Relaxed structures from a DFT study of TaBr2 adsorbed on Si-terminated TaSi2(10-12)

They can include metastable forms and reference structures, such as a clean host or a free molecule. Learned potentials proposed many of the starting structures, and made any amorphous part.

A slab (Br2Si60Ta28), relaxed in rev-vdW-DF2 with the first 45 atoms held:
90
Lattice="14.3049 0 0 -4.6427 10.6756 0 0 0 25" pbc="T T F"
Si 10.787 1.638 6
Si 6.519 2.264 6.038
Si -0.298 5.197 6
Si 9.74 5.822 6.038
Si 2.923 8.755 6
Si -1.344 9.381 6.038
Si 13.721 0.529 6.488
Si 2.636 4.087 6.488
Si 5.857 7.646 6.488
Ta 8.317 0.564 6.88
Si 4.068 1.101 6.86
Ta 11.538 4.123 6.88
Si 7.289 4.66 6.86
Ta 0.454 7.681 6.88
Si 10.509 8.218 6.86
Ta 0.257 3.004 7.31
Ta 3.478 6.563 7.31
Ta 6.698 10.121 7.31
Ta 1.67 0.107 7.74
Ta 4.891 3.665 7.74
Ta 8.112 7.224 7.74
Si 9.069 3.049 7.759
Si -2.015 6.607 7.759
Si 1.205 10.166 7.759
Si 12.182 1.921 8.132
Si 1.098 5.48 8.132
Si 4.319 9.038 8.132
Si 6.761 2.045 8.581
Si 2.493 2.671 8.62
Si 9.981 5.604 8.581
Si 5.714 6.229 8.62
Si -1.103 9.162 8.581
Si 8.935 9.788 8.62
Si 9.695 0.936 9.069
Si -1.389 4.494 9.069
Si 1.831 8.053 9.069
Si 0.042 1.508 9.442
Si 3.263 5.067 9.442
Si 6.483 8.625 9.442
Ta 4.291 0.971 9.461
Ta 7.512 4.53 9.461
Ta 10.733 8.088 9.461
Ta 10.536 3.411 9.891
Ta -0.548 6.97 9.891
Ta 2.672 10.528 9.891
Ta 11.951 0.534 10.325
Si 5.045 3.437 10.305
Ta 0.868 4.057 10.305
Si 8.259 6.999 10.307
Ta 4.081 7.637 10.313
Si -2.81 10.562 10.303
Si 8.181 2.326 10.705
Si 11.381 5.876 10.717
Si 0.324 9.444 10.717
Si 2.72 2.447 11.229
Si 12.765 3.073 11.173
Si 1.699 6.633 11.159
Si 4.918 10.207 11.18
Si 5.921 6.022 11.253
Si 9.143 9.581 11.258
Si 5.642 1.353 11.721
Si 8.89 4.92 11.713
Si -2.188 8.484 11.675
Ta 0.317 1.415 12.004
Ta 3.497 4.957 12.025
Si -0.746 5.452 11.987
Ta 6.732 8.528 12.035
Si 2.532 9.045 12.21
Si 10.421 1.913 12.264
Ta 3.321 0.229 12.392
Ta 6.545 3.791 12.372
Ta 9.76 7.361 12.394
Ta 7.898 0.906 12.847
Si 4.352 7.41 12.949
Ta 0.044 7.984 12.851
Si 12.226 0.317 12.965
Si 1.103 3.905 12.987
Ta 11.163 4.524 12.969
Si 4.122 2.675 13.234
Si 7.374 6.221 13.24
Si -3.678 9.789 13.223
Si -1.213 2.788 13.581
Si 8.817 3.284 13.567
Si 1.82 6.285 13.583
Si 4.918 9.797 13.595
Si 0.989 10.417 13.63
Si -2.331 7.022 13.661
Ta -0.63 5.28 14.547
Br 11.354 4.606 15.725
Br 0.508 5.135 16.763

A slab (Br2Si60Ta28), relaxed in rev-vdW-DF2 with the first 45 atoms held:
90
Lattice="14.3049 0 0 -4.6427 10.6756 0 0 0 25" pbc="T T F"
Si 10.787 1.638 6
Si 6.519 2.264 6.038
Si -0.298 5.197 6
Si 9.74 5.822 6.038
Si 2.923 8.755 6
Si -1.344 9.381 6.038
Si 13.721 0.529 6.488
Si 2.636 4.087 6.488
Si 5.857 7.646 6.488
Ta 8.317 0.564 6.88
Si 4.068 1.101 6.86
Ta 11.538 4.123 6.88
Si 7.289 4.66 6.86
Ta 0.454 7.681 6.88
Si 10.509 8.218 6.86
Ta 0.257 3.004 7.31
Ta 3.478 6.563 7.31
Ta 6.698 10.121 7.31
Ta 1.67 0.107 7.74
Ta 4.891 3.665 7.74
Ta 8.112 7.224 7.74
Si 9.069 3.049 7.759
Si -2.015 6.607 7.759
Si 1.205 10.166 7.759
Si 12.182 1.921 8.132
Si 1.098 5.48 8.132
Si 4.319 9.038 8.132
Si 6.761 2.045 8.581
Si 2.493 2.671 8.62
Si 9.981 5.604 8.581
Si 5.714 6.229 8.62
Si -1.103 9.162 8.581
Si 8.935 9.788 8.62
Si 9.695 0.936 9.069
Si -1.389 4.494 9.069
Si 1.831 8.053 9.069
Si 0.042 1.508 9.442
Si 3.263 5.067 9.442
Si 6.483 8.625 9.442
Ta 4.291 0.971 9.461
Ta 7.512 4.53 9.461
Ta 10.733 8.088 9.461
Ta 10.536 3.411 9.891
Ta -0.548 6.97 9.891
Ta 2.672 10.528 9.891
Ta 11.942 0.519 10.319
Si 5.05 3.443 10.311
Ta 0.864 4.085 10.32
Si 8.272 7.003 10.304
Ta 4.087 7.613 10.302
Si -2.828 10.555 10.304
Si 8.183 2.323 10.735
Si 11.402 5.883 10.697
Si 0.305 9.429 10.703
Si 12.775 3.085 11.175
Si 5.934 6.007 11.231
Si 1.698 6.639 11.166
Si 4.918 10.209 11.158
Si 2.7 2.466 11.251
Si 9.144 9.578 11.259
Si 5.681 1.362 11.708
Si 8.88 4.927 11.691
Si -2.206 8.473 11.711
Ta 0.288 1.411 12.033
Ta 3.524 4.982 12.025
Ta 6.728 8.51 12.003
Si 2.496 9.02 12.007
Si 10.389 1.946 12.24
Si -0.679 5.488 12.221
Ta 3.313 0.239 12.38
Ta 6.545 3.801 12.392
Ta 9.774 7.351 12.38
Ta 7.923 0.895 12.936
Ta 11.131 4.49 12.854
Ta 0.084 8.032 12.872
Si 12.197 0.328 12.951
Si 1.136 3.842 12.957
Si 4.309 7.458 12.982
Si 4.161 2.684 13.231
Si 7.356 6.239 13.22
Si -3.699 9.785 13.24
Si 12.819 2.724 13.591
Si 8.855 3.392 13.617
Si 1.756 6.241 13.573
Si -2.222 6.878 13.624
Si 5.102 9.769 13.553
Si 0.806 10.406 13.663
Ta 2.765 9.038 14.581
Br 7.881 0.759 15.718
Br 3.091 7.856 16.728

A slab (Br2Si60Ta28), relaxed in rev-vdW-DF2 with the first 45 atoms held:
90
Lattice="14.3049 0 0 -4.6427 10.6756 0 0 0 25" pbc="T T F"
Si 10.787 1.638 6
Si 6.519 2.264 6.038
Si -0.298 5.197 6
Si 9.74 5.822 6.038
Si 2.923 8.755 6
Si -1.344 9.381 6.038
Si 13.721 0.529 6.488
Si 2.636 4.087 6.488
Si 5.857 7.646 6.488
Ta 8.317 0.564 6.88
Si 4.068 1.101 6.86
Ta 11.538 4.123 6.88
Si 7.289 4.66 6.86
Ta 0.454 7.681 6.88
Si 10.509 8.218 6.86
Ta 0.257 3.004 7.31
Ta 3.478 6.563 7.31
Ta 6.698 10.121 7.31
Ta 1.67 0.107 7.74
Ta 4.891 3.665 7.74
Ta 8.112 7.224 7.74
Si 9.069 3.049 7.759
Si -2.015 6.607 7.759
Si 1.205 10.166 7.759
Si 12.182 1.921 8.132
Si 1.098 5.48 8.132
Si 4.319 9.038 8.132
Si 6.761 2.045 8.581
Si 2.493 2.671 8.62
Si 9.981 5.604 8.581
Si 5.714 6.229 8.62
Si -1.103 9.162 8.581
Si 8.935 9.788 8.62
Si 9.695 0.936 9.069
Si -1.389 4.494 9.069
Si 1.831 8.053 9.069
Si 0.042 1.508 9.442
Si 3.263 5.067 9.442
Si 6.483 8.625 9.442
Ta 4.291 0.971 9.461
Ta 7.512 4.53 9.461
Ta 10.733 8.088 9.461
Ta 10.536 3.411 9.891
Ta -0.548 6.97 9.891
Ta 2.672 10.528 9.891
Ta 11.947 0.493 10.326
Si 5.03 3.435 10.311
Ta 0.858 4.075 10.307
Si 8.272 7.018 10.309
Si -2.825 10.551 10.306
Ta 4.097 7.678 10.428
Si 8.163 2.316 10.723
Si 11.393 5.895 10.706
Si 0.277 9.444 10.689
Si 12.787 3.061 11.134
Si 6.008 5.996 11.123
Si 2.697 2.449 11.239
Si 1.711 6.663 11.211
Si 9.159 9.576 11.25
Si 4.938 10.258 11.164
Si 5.666 1.359 11.731
Si 8.904 4.91 11.659
Si -2.236 8.477 11.727
Ta 0.288 1.391 12.012
Si 10.346 1.893 12.037
Ta 3.486 4.939 12.041
Ta 6.773 8.512 11.995
Si 2.382 9.049 12.119
Si -0.687 5.495 12.201
Ta 3.314 0.23 12.378
Ta 6.523 3.805 12.399
Ta 9.747 7.346 12.399
Ta 11.14 4.449 12.831
Ta 7.943 0.923 12.935
Si 1.097 3.847 12.941
Ta 0.016 8.03 12.853
Si 12.135 0.369 13.054
Si 4.129 2.648 13.239
Si 4.93 6.787 13.199
Si 4.494 9.103 13.23
Si 7.386 6.235 13.283
Si -3.751 9.788 13.251
Si 12.991 2.769 13.542
Si 1.613 6.183 13.605
Si -2.247 6.864 13.627
Si 0.944 10.423 13.607
Si 8.712 3.44 13.653
Ta 10.683 2.144 14.576
Br 8.791 0.537 15.502
Br 11.575 2.551 16.854

A slab (Br2Si60Ta28), relaxed in rev-vdW-DF2 with the first 45 atoms held:
90
Lattice="14.3049 0 0 -4.6427 10.6756 0 0 0 25" pbc="T T F"
Si 10.787 1.638 6
Si 6.519 2.264 6.038
Si -0.298 5.197 6
Si 9.74 5.822 6.038
Si 2.923 8.755 6
Si -1.344 9.381 6.038
Si 13.721 0.529 6.488
Si 2.636 4.087 6.488
Si 5.857 7.646 6.488
Ta 8.317 0.564 6.88
Si 4.068 1.101 6.86
Ta 11.538 4.123 6.88
Si 7.289 4.66 6.86
Ta 0.454 7.681 6.88
Si 10.509 8.218 6.86
Ta 0.257 3.004 7.31
Ta 3.478 6.563 7.31
Ta 6.698 10.121 7.31
Ta 1.67 0.107 7.74
Ta 4.891 3.665 7.74
Ta 8.112 7.224 7.74
Si 9.069 3.049 7.759
Si -2.015 6.607 7.759
Si 1.205 10.166 7.759
Si 12.182 1.921 8.132
Si 1.098 5.48 8.132
Si 4.319 9.038 8.132
Si 6.761 2.045 8.581
Si 2.493 2.671 8.62
Si 9.981 5.604 8.581
Si 5.714 6.229 8.62
Si -1.103 9.162 8.581
Si 8.935 9.788 8.62
Si 9.695 0.936 9.069
Si -1.389 4.494 9.069
Si 1.831 8.053 9.069
Si 0.042 1.508 9.442
Si 3.263 5.067 9.442
Si 6.483 8.625 9.442
Ta 4.291 0.971 9.461
Ta 7.512 4.53 9.461
Ta 10.733 8.088 9.461
Ta 10.536 3.411 9.891
Ta -0.548 6.97 9.891
Ta 2.672 10.528 9.891
Ta 11.948 0.526 10.32
Si 5.051 3.444 10.304
Ta 0.866 4.054 10.303
Si 8.256 6.997 10.304
Ta 4.078 7.636 10.319
Si -2.813 10.56 10.311
Si 8.181 2.325 10.697
Si 11.389 5.87 10.703
Si 0.319 9.44 10.735
Si 2.714 2.448 11.231
Si 12.782 3.08 11.165
Si 1.697 6.65 11.158
Si 4.912 10.202 11.176
Si 5.924 6.019 11.259
Si 9.142 9.583 11.251
Si 5.659 1.368 11.691
Si 8.877 4.914 11.711
Si -2.183 8.479 11.709
Ta 0.304 1.424 12.025
Ta 3.507 4.951 12.003
Si -0.725 5.461 12.006
Ta 6.729 8.527 12.034
Si 10.405 1.929 12.221
Si 2.525 9.063 12.241
Ta 3.324 0.242 12.393
Ta 6.552 3.793 12.38
Ta 9.755 7.356 12.38
Ta 7.91 0.932 12.854
Ta 11.168 4.474 12.872
Ta 0.06 8.011 12.937
Si 12.221 0.282 12.957
Si 1.089 3.898 12.983
Si 4.33 7.443 12.951
Si 4.134 2.681 13.22
Si 7.384 6.226 13.241
Si -3.704 9.802 13.231
Si 12.838 2.68 13.572
Si 8.862 3.32 13.625
Si 1.88 6.208 13.553
Si 4.953 9.84 13.591
Si 0.992 10.511 13.617
Si -2.415 6.847 13.663
Ta -0.457 5.479 14.58
Br 0.026 7.874 15.718
Br -0.154 4.298 16.728

A slab (Br2Si60Ta28), relaxed in rev-vdW-DF2 with the first 45 atoms held:
90
Lattice="14.3049 0 0 -4.6427 10.6756 0 0 0 25" pbc="T T F"
Si 10.787 1.638 6
Si 6.519 2.264 6.038
Si -0.298 5.197 6
Si 9.74 5.822 6.038
Si 2.923 8.755 6
Si -1.344 9.381 6.038
Si 13.721 0.529 6.488
Si 2.636 4.087 6.488
Si 5.857 7.646 6.488
Ta 8.317 0.564 6.88
Si 4.068 1.101 6.86
Ta 11.538 4.123 6.88
Si 7.289 4.66 6.86
Ta 0.454 7.681 6.88
Si 10.509 8.218 6.86
Ta 0.257 3.004 7.31
Ta 3.478 6.563 7.31
Ta 6.698 10.121 7.31
Ta 1.67 0.107 7.74
Ta 4.891 3.665 7.74
Ta 8.112 7.224 7.74
Si 9.069 3.049 7.759
Si -2.015 6.607 7.759
Si 1.205 10.166 7.759
Si 12.182 1.921 8.132
Si 1.098 5.48 8.132
Si 4.319 9.038 8.132
Si 6.761 2.045 8.581
Si 2.493 2.671 8.62
Si 9.981 5.604 8.581
Si 5.714 6.229 8.62
Si -1.103 9.162 8.581
Si 8.935 9.788 8.62
Si 9.695 0.936 9.069
Si -1.389 4.494 9.069
Si 1.831 8.053 9.069
Si 0.042 1.508 9.442
Si 3.263 5.067 9.442
Si 6.483 8.625 9.442
Ta 4.291 0.971 9.461
Ta 7.512 4.53 9.461
Ta 10.733 8.088 9.461
Ta 10.536 3.411 9.891
Ta -0.548 6.97 9.891
Ta 2.672 10.528 9.891
Ta 11.933 0.511 10.286
Si 5.057 3.47 10.346
Ta 0.869 4.061 10.333
Si 8.265 6.999 10.313
Ta 4.084 7.633 10.29
Si -2.828 10.556 10.293
Si 8.184 2.311 10.705
Si 11.402 5.874 10.688
Si 0.329 9.413 10.686
Si 2.769 2.463 11.126
Si 12.781 3.041 11.155
Si 5.93 6.053 11.232
Si 1.714 6.594 11.166
Si 4.901 10.203 11.164
Si 9.129 9.583 11.273
Si 5.673 1.378 11.591
Si 8.906 4.887 11.679
Si -2.213 8.451 11.699
Ta 6.712 8.554 12.035
Ta 0.343 1.393 12.058
Ta 3.522 4.942 12.08
Si 10.386 1.912 12.213
Si -0.751 5.486 12.152
Si 2.518 9.072 12.184
Ta 3.321 0.169 12.355
Ta 6.586 3.829 12.412
Ta 9.785 7.341 12.367
Ta 11.14 4.458 12.831
Ta 0.047 7.966 12.803
Si 12.248 0.339 12.927
Ta 7.856 0.947 12.882
Si 4.265 7.503 12.914
Si 1.036 3.927 13.03
Si 7.482 6.299 13.147
Si -3.7 9.729 13.253
Si 2.732 2.345 13.551
Si 12.939 2.808 13.588
Si 8.906 3.336 13.644
Si 1.767 6.277 13.604
Si -2.204 6.858 13.632
Si 4.981 9.892 13.585
Si 0.88 10.167 13.744
Ta 5.223 1.936 14.117
Br 4.935 4.61 14.431
Br 5.742 1.876 16.544
